Relaxed structures: Fm-3m Au(100) on Imma BaPbO3(121)

6 cells of Au(100) on 1 of BaPbO3(121), with [011] along [1-11]; the film is strained by +4.0% and −1.6% in the plane and −2.2% along its normal. The learned potential PET-MAD placed the film on the substrate, for up to three pairs of terminations. DFT then relaxed up to 6 Å on each side of the interface, with the rest of the substrate held and the rest of the film rigid, and the same atoms of each slab alone.

The interface (36 Au, 16 Ba, 48 O and 16 Pb atoms), relaxed in r2SCAN+rVV10:
116
Lattice="6.0424 0 0 -0.0824 8.5829 0 0 0 50.4" pbc="T T F"
O 4.988 4.106 7.565
O 1.25 8.463 7.59
Ba 0.107 1.928 8.645
Ba 0.142 6.202 8.598
Pb 3.318 4.101 8.739
O 2.891 6.211 8.675
Pb 2.936 8.374 8.741
O 3.38 1.92 8.898
O 1.443 4.022 9.795
O 4.807 8.169 9.81
O 4.428 4.341 10.55
O 1.855 8.425 10.585
O 5.972 1.967 11.436
Ba 3.18 1.961 11.718
Pb 0.141 4.105 11.701
Ba 3.106 6.284 11.743
Pb 0.057 8.414 11.698
O 0.306 6.261 11.841
O 1.823 3.846 13.021
O 4.379 8.423 13.001
O 1.453 0.129 13.423
O 4.858 4.135 13.443
O 2.875 6.291 14.512
Ba 0.1 2.021 14.746
Pb 3.115 4.148 14.733
Ba 0.087 6.274 14.719
Pb 3.074 8.439 14.733
O 3.354 2.004 14.953
O 1.372 4.16 16.022
O 4.776 8.166 16.042
O 4.406 4.449 16.444
O 1.768 8.456 16.464
O 5.911 2.029 17.533
Ba 3.122 2.011 17.74
Pb 0.067 4.176 17.753
Ba 3.054 6.341 17.767
Pb 0.025 8.468 17.753
O 0.265 6.324 17.974
O 4.325 8.48 19.043
O 1.769 3.903 19.063
O 1.399 0.187 19.465
O 4.804 4.193 19.485
O 2.821 6.349 20.554
Ba 0.046 2.079 20.788
Pb 3.061 4.205 20.774
Ba 0.033 6.332 20.761
Pb 3.02 8.497 20.774
O 3.3 2.062 20.995
O 1.318 4.217 22.064
O 4.722 8.224 22.084
O 4.352 4.507 22.486
O 1.714 8.513 22.506
O 5.857 2.086 23.575
Ba 3.068 2.069 23.782
Pb 0.013 4.234 23.795
Ba 3 6.399 23.809
Pb -0.029 8.525 23.795
O 0.211 6.382 24.016
O 1.715 3.961 25.105
O 4.271 8.538 25.085
O 1.345 0.244 25.507
O 4.75 4.25 25.527
Ba -0.01 6.389 26.74
O 2.77 6.41 26.66
Ba 0.015 2.155 26.828
Pb 3.019 4.263 26.802
Pb 2.965 8.551 26.805
O 3.25 2.105 27.039
O 4.659 8.218 28.166
O 1.383 4.312 28.257
O 4.388 4.502 28.492
O 1.633 8.549 28.558
O 5.975 2.079 29.691
Ba 2.989 2.159 29.696
Ba 2.943 6.425 29.661
Pb 5.972 0.003 29.882
Pb -0.028 4.309 29.955
O 0.342 6.62 30.5
O 4.03 8.533 31.125
O 2.596 4.229 31.292
Au 4.253 4.199 32.606
Au 1.002 4.073 32.733
Au 1.033 7.039 32.691
Au 1.095 1.247 32.753
Au 4.147 1.375 32.815
Au 4.042 7.002 32.81
Au 2.615 2.729 34.721
Au 5.596 2.747 34.734
Au 2.559 5.582 34.698
Au 5.586 5.586 34.709
Au 2.481 8.424 34.734
Au 5.567 8.437 34.778
Au 4.103 1.29 36.723
Au 1.069 4.154 36.71
Au 4.046 7.009 36.733
Au 1.085 1.31 36.753
Au 4.073 4.164 36.759
Au 1.025 6.998 36.76
Au 2.58 2.724 38.745
Au 5.601 2.724 38.745
Au 2.552 5.585 38.745
Au 5.574 5.585 38.745
Au 2.525 8.446 38.745
Au 5.546 8.446 38.745
Au 1.081 1.287 40.772
Au 4.102 1.287 40.772
Au 1.053 4.147 40.772
Au 4.074 4.147 40.772
Au 1.026 7.008 40.772
Au 4.047 7.008 40.772
Au 2.578 2.719 42.764
Au 5.599 2.719 42.764
Au 2.551 5.58 42.764
Au 5.572 5.58 42.764
Au 2.523 8.441 42.764
Au 5.544 8.441 42.764

The slab of Imma BaPbO3(121) alone (16 Ba, 48 O and 16 Pb atoms), relaxed in r2SCAN+rVV10:
80
Lattice="6.0424 0 0 -0.0824 8.5829 0 0 0 38.4" pbc="T T F"
O 4.988 4.106 7.503
O 1.25 8.463 7.529
Ba 0.142 6.202 8.536
Ba 0.107 1.928 8.583
O 2.891 6.211 8.614
Pb 3.318 4.101 8.678
Pb 2.936 8.374 8.68
O 3.38 1.92 8.837
O 1.443 4.022 9.733
O 4.807 8.169 9.748
O 4.428 4.341 10.489
O 1.855 8.425 10.524
O 5.972 1.967 11.374
Pb 0.141 4.105 11.64
Pb 0.057 8.414 11.637
Ba 3.18 1.961 11.657
Ba 3.106 6.284 11.682
O 0.306 6.261 11.78
O 4.379 8.423 12.94
O 1.823 3.846 12.96
O 1.453 0.129 13.362
O 4.858 4.135 13.382
O 2.875 6.291 14.451
Ba 0.1 2.021 14.685
Pb 3.115 4.148 14.671
Ba 0.087 6.274 14.658
Pb 3.074 8.439 14.671
O 3.354 2.004 14.892
O 1.372 4.16 15.961
O 4.776 8.166 15.981
O 4.406 4.449 16.383
O 1.768 8.456 16.403
O 5.911 2.029 17.472
Ba 3.122 2.011 17.679
Pb 0.067 4.176 17.692
Ba 3.054 6.341 17.706
Pb 0.025 8.468 17.692
O 0.265 6.324 17.913
O 1.769 3.903 19.002
O 4.325 8.48 18.982
O 1.399 0.187 19.404
O 4.804 4.193 19.424
O 2.821 6.349 20.492
Ba 0.046 2.079 20.727
Pb 3.061 4.205 20.713
Ba 0.033 6.332 20.7
Pb 3.02 8.497 20.713
O 3.3 2.062 20.934
O 1.318 4.217 22.003
O 4.722 8.224 22.023
O 4.352 4.507 22.425
O 1.714 8.513 22.445
O 5.857 2.086 23.514
Ba 3.068 2.069 23.721
Pb 0.013 4.234 23.734
Ba 3 6.399 23.748
Pb -0.029 8.525 23.734
O 0.211 6.382 23.955
O 1.715 3.961 25.044
O 4.271 8.538 25.024
O 1.345 0.244 25.446
O 4.75 4.25 25.466
O 2.789 6.414 26.616
Ba -0.023 6.392 26.731
Ba -0.015 2.129 26.754
Pb 3.027 4.261 26.769
Pb 2.945 8.569 26.769
O 3.236 2.124 26.989
O 1.234 4.251 27.878
O 4.71 8.37 27.899
O 1.726 0.063 28.638
O 4.324 4.467 28.625
O 5.86 2.164 29.57
Pb 0.156 4.295 29.727
O 0.165 6.457 29.737
Pb 5.807 8.573 29.726
Ba 3.059 2.161 29.811
Ba 2.944 6.464 29.85
O 1.837 4.234 30.873
O 4.135 8.573 30.884

The strained slab of Fm-3m Au(100) alone (36 Au atoms), relaxed in r2SCAN+rVV10:
36
Lattice="6.0424 0 0 -0.0824 8.5829 0 0 0 24" pbc="T T F"
Au 1.069 1.295 7.01
Au 4.09 1.295 7.01
Au 1.041 4.155 7.01
Au 4.063 4.155 7.01
Au 1.014 7.017 7.01
Au 4.035 7.017 7.01
Au 2.565 2.725 8.981
Au 5.587 2.725 8.981
Au 2.538 5.586 8.981
Au 5.559 5.586 8.981
Au 2.51 8.447 8.981
Au 5.532 8.447 8.981
Au 1.068 1.295 10.992
Au 4.09 1.295 10.992
Au 1.041 4.156 10.992
Au 4.062 4.156 10.992
Au 1.013 7.017 10.992
Au 4.035 7.017 10.992
Au 2.565 2.726 13.007
Au 5.587 2.726 13.007
Au 2.538 5.587 13.007
Au 5.559 5.587 13.007
Au 2.51 8.448 13.007
Au 5.532 8.448 13.007
Au 1.066 1.289 15.034
Au 4.087 1.289 15.034
Au 1.039 4.15 15.034
Au 4.06 4.15 15.034
Au 1.011 7.011 15.034
Au 4.032 7.011 15.034
Au 2.564 2.721 17.026
Au 5.585 2.721 17.026
Au 2.536 5.582 17.026
Au 5.557 5.582 17.026
Au 2.509 8.443 17.026
Au 5.53 8.443 17.026
